Relaxed structures: Fm-3m Al(110) on C2/m Sb2AsS2(20-1)

8 cells of Al(110) on 2 of Sb2AsS2(20-1), with [001] along [010]; the film is strained by +1.7% and −0.9% in the plane and +0.1% along its normal. The learned potential PET-MAD placed the film on the substrate, for up to three pairs of terminations. DFT then relaxed up to 6 Å on each side of the interface, with the rest of the substrate held and the rest of the film rigid, and the same atoms of each slab alone.

The interface (Al72As20S40Sb40), relaxed in r2SCAN+rVV10:
172
Lattice="3.9435 0 0 0 22.8737 0 0 0 51.2" pbc="T T F"
Sb 1.966 3.237 6.579
Sb 3.937 14.673 6.579
S 0 0.344 6.758
As 3.937 5.046 6.777
Sb 0.001 9.792 6.774
S 1.972 11.781 6.758
As 1.966 16.483 6.777
Sb 1.973 21.229 6.774
S 1.972 7.943 7.016
S 0 19.38 7.016
S 1.973 2.508 8.931
S 0.001 13.945 8.931
Sb 0 0.656 9.17
As 3.938 5.412 9.171
S 0.003 10.097 9.195
Sb 1.972 12.093 9.17
As 1.966 16.848 9.171
S 1.975 21.534 9.195
Sb 1.966 7.231 9.397
Sb 3.938 18.668 9.397
Sb 0 3.336 11.951
Sb 1.972 14.772 11.951
S 1.972 0.44 12.191
As 1.972 5.158 12.202
Sb 1.972 9.87 12.208
S 0 11.877 12.191
As 0 16.595 12.202
Sb 0 21.307 12.208
S 0 8.025 12.468
S 1.972 19.462 12.468
S 0 2.624 14.351
S 1.972 14.061 14.351
Sb 1.972 0.779 14.611
As 1.972 5.491 14.617
S 1.972 10.209 14.628
Sb 0 12.216 14.611
As 0 16.928 14.617
S 0 21.646 14.628
Sb 0 7.313 14.868
Sb 1.972 18.75 14.868
Sb 1.972 3.448 17.386
Sb 0 14.885 17.386
S 0 0.552 17.625
As 0 5.27 17.636
Sb 0 9.982 17.643
S 1.972 11.989 17.625
As 1.972 16.707 17.636
Sb 1.972 21.419 17.643
S 1.972 8.138 17.903
S 0 19.574 17.903
S 1.972 2.736 19.785
S 0 14.173 19.785
Sb 0 0.891 20.045
Sb 1.972 12.328 20.045
As 0 5.604 20.052
S 0 10.322 20.063
As 1.972 17.041 20.052
S 1.972 21.759 20.063
Sb 1.972 7.426 20.302
Sb 0 18.863 20.302
Sb 0 3.561 22.82
Sb 1.972 14.998 22.82
S 1.972 0.665 23.059
As 1.972 5.383 23.071
Sb 1.972 10.095 23.077
S 0 12.102 23.059
As 0 16.82 23.071
Sb 0 21.532 23.077
S 0 8.25 23.337
S 1.972 19.687 23.337
S 0 2.849 25.22
S 1.972 14.286 25.22
Sb 1.972 1.004 25.48
As 1.972 5.716 25.486
S 1.972 10.434 25.497
Sb 0 12.441 25.48
As 0 17.153 25.486
S 0 21.871 25.497
Sb 0 7.539 25.737
Sb 1.972 18.975 25.737
Sb 0.039 15.405 28.237
Sb 1.923 3.959 28.262
Sb 0.387 10.551 28.419
Sb 1.567 21.975 28.419
S 3.805 1.067 28.487
As 3.913 5.74 28.52
S 2.099 12.515 28.489
As 1.993 17.181 28.518
S 2.091 8.663 28.621
S 3.812 20.085 28.618
S 1.767 3.214 30.911
S 0.196 14.654 30.91
Sb 3.543 1.283 30.978
As 0.059 6.184 30.994
S 0.192 10.757 30.991
Sb 2.338 12.735 30.98
As 1.905 17.598 30.999
S 1.766 22.18 30.986
Sb 2.022 8.046 31.074
Sb 3.886 19.461 31.07
Al 1.1 3.079 33.39
Al 0.797 14.52 33.38
Al 1.037 0.121 33.509
Al 0.856 11.551 33.502
Al 0.948 5.883 33.57
Al 0.949 17.325 33.573
Al 0.936 8.739 33.672
Al 0.959 20.182 33.672
Al 2.993 1.623 34.772
Al 2.972 4.435 34.827
Al 2.841 13.06 34.757
Al 2.868 15.871 34.825
Al 2.923 7.293 34.915
Al 2.875 10.199 34.887
Al 2.917 18.733 34.915
Al 2.962 21.637 34.888
Al 0.978 0.205 36.331
Al 0.982 3.024 36.306
Al 0.916 11.643 36.327
Al 0.912 14.458 36.302
Al 0.965 5.87 36.367
Al 0.938 8.751 36.402
Al 0.93 17.306 36.368
Al 0.956 20.188 36.403
Al 2.937 1.61 37.711
Al 2.931 4.449 37.728
Al 2.921 7.313 37.746
Al 2.91 10.203 37.736
Al 2.901 13.047 37.709
Al 2.907 15.885 37.727
Al 2.917 18.749 37.746
Al 2.927 21.639 37.737
Al 0.947 0.176 39.177
Al 0.947 3.035 39.177
Al 0.947 5.895 39.177
Al 0.947 8.754 39.177
Al 0.947 11.613 39.177
Al 0.947 14.472 39.177
Al 0.947 17.331 39.177
Al 0.947 20.191 39.177
Al 2.917 1.602 40.609
Al 2.917 4.462 40.609
Al 2.917 7.321 40.609
Al 2.917 10.18 40.609
Al 2.917 13.039 40.609
Al 2.917 15.898 40.609
Al 2.917 18.758 40.609
Al 2.917 21.617 40.609
Al 0.946 0.171 41.982
Al 0.946 3.03 41.982
Al 0.946 5.889 41.982
Al 0.946 8.748 41.982
Al 0.946 11.608 41.982
Al 0.946 14.467 41.982
Al 0.946 17.326 41.982
Al 0.946 20.185 41.982
Al 2.917 1.594 43.446
Al 2.917 4.453 43.446
Al 2.917 7.312 43.446
Al 2.917 10.171 43.446
Al 2.917 13.03 43.446
Al 2.917 15.89 43.446
Al 2.917 18.749 43.446
Al 2.917 21.608 43.446
Al 0.946 0.162 44.759
Al 0.946 3.022 44.759
Al 0.946 5.881 44.759
Al 0.946 8.74 44.759
Al 0.946 11.599 44.759
Al 0.946 14.458 44.759
Al 0.946 17.318 44.759
Al 0.946 20.177 44.759

The strained slab of Fm-3m Al(110) alone (Al72), relaxed in r2SCAN+rVV10:
72
Lattice="3.9435 0 0 0 22.8737 0 0 0 25.6" pbc="T T F"
Al 0.949 0.191 7.141
Al 0.949 3.05 7.141
Al 0.949 5.909 7.141
Al 0.949 8.768 7.141
Al 0.949 11.628 7.141
Al 0.949 14.487 7.141
Al 0.949 17.346 7.141
Al 0.949 20.205 7.141
Al 2.92 1.62 8.462
Al 2.92 4.48 8.462
Al 2.92 7.339 8.462
Al 2.92 10.198 8.462
Al 2.92 13.057 8.462
Al 2.92 15.916 8.462
Al 2.92 18.776 8.462
Al 2.92 21.635 8.462
Al 0.949 0.191 9.949
Al 0.949 3.05 9.949
Al 0.949 5.909 9.949
Al 0.949 8.769 9.949
Al 0.949 11.628 9.949
Al 0.949 14.487 9.949
Al 0.949 17.346 9.949
Al 0.949 20.206 9.949
Al 2.92 1.621 11.337
Al 2.92 4.48 11.337
Al 2.92 7.339 11.337
Al 2.92 10.198 11.337
Al 2.92 13.058 11.337
Al 2.92 15.917 11.337
Al 2.92 18.776 11.337
Al 2.92 21.635 11.337
Al 0.949 0.193 12.796
Al 0.949 3.052 12.796
Al 0.949 5.911 12.796
Al 0.949 8.77 12.796
Al 0.949 11.629 12.796
Al 0.949 14.489 12.796
Al 0.949 17.348 12.796
Al 0.949 20.207 12.796
Al 2.919 1.619 14.228
Al 2.919 4.478 14.228
Al 2.919 7.337 14.228
Al 2.919 10.196 14.228
Al 2.919 13.056 14.228
Al 2.919 15.915 14.228
Al 2.919 18.774 14.228
Al 2.919 21.633 14.228
Al 0.948 0.187 15.601
Al 0.948 3.046 15.601
Al 0.948 5.906 15.601
Al 0.948 8.765 15.601
Al 0.948 11.624 15.601
Al 0.948 14.483 15.601
Al 0.948 17.342 15.601
Al 0.948 20.202 15.601
Al 2.919 1.61 17.065
Al 2.919 4.469 17.065
Al 2.919 7.328 17.065
Al 2.919 10.188 17.065
Al 2.919 13.047 17.065
Al 2.919 15.906 17.065
Al 2.919 18.765 17.065
Al 2.919 21.624 17.065
Al 0.948 0.179 18.378
Al 0.948 3.038 18.378
Al 0.948 5.897 18.378
Al 0.948 8.756 18.378
Al 0.948 11.616 18.378
Al 0.948 14.475 18.378
Al 0.948 17.334 18.378
Al 0.948 20.193 18.378
